Relaxed structures from a DFT study of gaseous MgCp(NCO); name: (cyclopentadienyl)(isocyanato)magnesium

They can include metastable forms and fragments. An ion may have rearranged or come apart. Learned potentials proposed many of the starting structures.

The neutral form of MgCp(NCO) (6 C, 5 H, 1 Mg, 1 N and 1 O atoms, singlet), relaxed in ωB97X-D3(BJ):
14
pbc="F F F"
Mg -0.293 -0.383 0.559
C -0.585 0.641 -1.468
C -0.099 1.612 -0.548
C 1.201 1.211 -0.129
C 1.519 -0.009 -0.791
C 0.415 -0.361 -1.618
H -1.543 0.673 -1.989
H -0.62 2.52 -0.24
H 1.851 1.757 0.556
H 2.456 -0.562 -0.701
H 0.358 -1.231 -2.275
O -2.046 -2.558 3.775
C -1.555 -1.958 2.885
N -1.058 -1.351 1.984

The cation of MgCp(NCO) (6 C, 5 H, 1 Mg, 1 N and 1 O atoms, charge +1, doublet), relaxed in ωB97X-D3(BJ):
14
pbc="F F F"
Mg -0.325 -0.456 0.668
C -0.606 0.645 -1.469
C -0.108 1.616 -0.594
C 1.247 1.194 -0.14
C 1.556 0.014 -0.773
C 0.426 -0.322 -1.656
H -1.56 0.675 -1.999
H -0.603 2.548 -0.307
H 1.887 1.765 0.538
H 2.492 -0.544 -0.705
H 0.403 -1.158 -2.36
O -2.103 -2.591 3.817
C -1.608 -1.999 2.942
N -1.097 -1.388 2.038

The anion of MgCp(NCO) (6 C, 5 H, 1 Mg, 1 N and 1 O atoms, charge -1, doublet), relaxed in ωB97X-D3(BJ):
14
pbc="F F F"
Mg 0.36 -0.698 0.998
C 1.012 -0.597 -1.394
C -0.298 -0.063 -1.25
C -0.203 1.13 -0.492
C 1.164 1.333 -0.163
C 1.915 0.273 -0.733
H 1.276 -1.515 -1.922
H -1.221 -0.505 -1.632
H -1.041 1.76 -0.186
H 1.568 2.165 0.419
H 2.991 0.124 -0.633
O -3.546 -1.343 2.886
C -2.501 -1.136 2.329
N -1.474 -0.927 1.775
